Relaxed structures: P63/mmc Co(10-10) on P4/nmm LaOF(001)

5 cells of Co(10-10) on 3 of LaOF(001), with [0001] along [100]; the film is strained by +1.4% and −1.3% in the plane and −0.1% along its normal. The learned potential PET-MAD placed the film on the substrate, for up to three pairs of terminations. DFT then relaxed up to 6 Å on each side of the interface, with the rest of the substrate held and the rest of the film rigid, and the same atoms of each slab alone.

The interface (Co60F24La24O24), relaxed in r2SCAN+rVV10:
132
Lattice="4.0587 0 0 0 12.1761 0 0 0 50.4" pbc="T T F"
F 0.025 4.056 7.545
F 0.025 8.115 7.545
F 0.025 12.174 7.545
La 4.057 2.022 8.901
La 4.057 6.081 8.901
La 4.057 10.14 8.901
O 2.029 2.029 10.056
O 2.029 6.087 10.056
O 2.029 10.146 10.056
O 4.058 0.001 10.296
O 4.058 4.059 10.296
O 4.058 8.118 10.296
La 2.024 -0.001 11.435
La 2.024 4.058 11.435
La 2.024 8.117 11.435
F 0 0 13.096
F 2.029 2.029 13.096
F 0 4.059 13.096
F 2.029 6.088 13.096
F 0 8.117 13.096
F 2.029 10.147 13.096
La 0 2.029 14.74
La 0 6.088 14.74
La 0 10.147 14.74
O 0 0 15.995
O 2.029 2.029 15.995
O 0 4.059 15.995
O 2.029 6.088 15.995
O 0 8.117 15.995
O 2.029 10.147 15.995
La 2.029 0 17.249
La 2.029 4.059 17.249
La 2.029 8.117 17.249
F 0 0 18.893
F 2.029 2.029 18.893
F 0 4.059 18.893
F 2.029 6.088 18.893
F 0 8.117 18.893
F 2.029 10.147 18.893
La 0 2.029 20.537
La 0 6.088 20.537
La 0 10.147 20.537
O 0 0 21.792
O 2.029 2.029 21.792
O 0 4.059 21.792
O 2.029 6.088 21.792
O 0 8.117 21.792
O 2.029 10.147 21.792
La 2.029 0 23.046
La 2.029 4.059 23.046
La 2.029 8.117 23.046
F 0 0 24.69
F 2.029 2.029 24.69
F 0 4.059 24.69
F 2.029 6.088 24.69
F 0 8.117 24.69
F 2.029 10.147 24.69
La 4.058 2.034 26.318
La 4.058 6.085 26.318
La 0 10.147 26.315
O 4.058 4.06 27.423
O 2.03 10.147 27.518
O 4.058 0.001 27.591
O 2.028 1.991 27.584
O 2.028 6.128 27.581
O 4.058 8.118 27.592
La 2.028 4.06 28.768
La 2.027 8.15 28.774
La 2.027 12.142 28.774
F 0.013 10.153 29.51
F 0 2.511 29.627
F 4.058 5.621 29.621
Co 4.058 10.165 31.466
Co 4.058 2.825 31.564
Co 4.058 5.328 31.56
Co 4.058 0.415 31.715
Co 4.058 7.739 31.715
Co 2.03 8.949 32.234
Co 2.03 11.381 32.233
Co 2.029 1.631 32.269
Co 2.029 4.077 32.275
Co 2.029 6.523 32.266
Co 4.058 4.078 33.642
Co 4.058 1.673 33.683
Co 4.058 6.482 33.683
Co 4.058 8.982 33.66
Co 4.058 11.351 33.66
Co 2.029 0.42 34.374
Co 2.029 2.866 34.4
Co 2.029 5.29 34.4
Co 2.029 7.735 34.374
Co 2.029 10.166 34.399
Co 4.058 0.423 35.79
Co 4.058 2.866 35.803
Co 4.058 5.289 35.803
Co 4.058 7.732 35.79
Co 4.058 10.165 35.815
Co 2.029 1.638 36.533
Co 2.028 4.078 36.536
Co 2.029 6.517 36.533
Co 2.029 8.947 36.531
Co 2.029 11.384 36.531
Co 4.058 1.642 37.945
Co 4.058 4.078 37.945
Co 4.058 6.513 37.945
Co 4.058 8.948 37.945
Co 4.058 11.383 37.945
Co 2.028 0.425 38.656
Co 2.028 2.86 38.656
Co 2.028 5.295 38.656
Co 2.028 7.73 38.656
Co 2.028 10.166 38.656
Co 4.058 0.425 40.079
Co 4.058 2.86 40.079
Co 4.058 5.295 40.079
Co 4.058 7.73 40.079
Co 4.058 10.166 40.079
Co 2.028 1.642 40.791
Co 2.028 4.078 40.791
Co 2.028 6.513 40.791
Co 2.028 8.948 40.791
Co 2.028 11.383 40.791
Co 4.058 1.642 42.213
Co 4.058 4.078 42.213
Co 4.058 6.513 42.213
Co 4.058 8.948 42.213
Co 4.058 11.383 42.213
Co 2.028 0.425 42.925
Co 2.028 2.86 42.925
Co 2.028 5.295 42.925
Co 2.028 7.73 42.925
Co 2.028 10.166 42.925

The strained slab of P63/mmc Co(10-10) alone (Co60), relaxed in r2SCAN+rVV10:
60
Lattice="4.0587 0 0 0 12.1761 0 0 0 25.6" pbc="T T F"
Co 4.057 0.425 7.181
Co 4.057 2.86 7.181
Co 4.057 5.295 7.181
Co 4.057 7.73 7.181
Co 4.057 10.166 7.181
Co 2.027 1.642 7.809
Co 2.027 4.078 7.809
Co 2.027 6.513 7.809
Co 2.027 8.948 7.809
Co 2.027 11.383 7.809
Co 4.057 1.642 9.225
Co 4.057 4.078 9.225
Co 4.057 6.513 9.225
Co 4.057 8.948 9.225
Co 4.057 11.383 9.225
Co 2.027 0.425 9.958
Co 2.027 2.86 9.958
Co 2.027 5.295 9.958
Co 2.027 7.73 9.958
Co 2.027 10.166 9.958
Co 4.057 0.425 11.371
Co 4.057 2.86 11.371
Co 4.057 5.295 11.371
Co 4.057 7.73 11.371
Co 4.057 10.166 11.371
Co 2.027 1.642 12.101
Co 2.027 4.078 12.101
Co 2.027 6.513 12.101
Co 2.027 8.948 12.101
Co 2.027 11.383 12.101
Co 4.057 1.642 13.511
Co 4.057 4.078 13.511
Co 4.057 6.513 13.511
Co 4.057 8.948 13.511
Co 4.057 11.383 13.511
Co 2.027 0.425 14.223
Co 2.027 2.86 14.223
Co 2.027 5.295 14.223
Co 2.027 7.73 14.223
Co 2.027 10.166 14.223
Co 4.057 0.425 15.646
Co 4.057 2.86 15.646
Co 4.057 5.295 15.646
Co 4.057 7.73 15.646
Co 4.057 10.166 15.646
Co 2.027 1.642 16.357
Co 2.027 4.078 16.357
Co 2.027 6.513 16.357
Co 2.027 8.948 16.357
Co 2.027 11.383 16.357
Co 4.057 1.642 17.78
Co 4.057 4.078 17.78
Co 4.057 6.513 17.78
Co 4.057 8.948 17.78
Co 4.057 11.383 17.78
Co 2.027 0.425 18.491
Co 2.027 2.86 18.491
Co 2.027 5.295 18.491
Co 2.027 7.73 18.491
Co 2.027 10.166 18.491
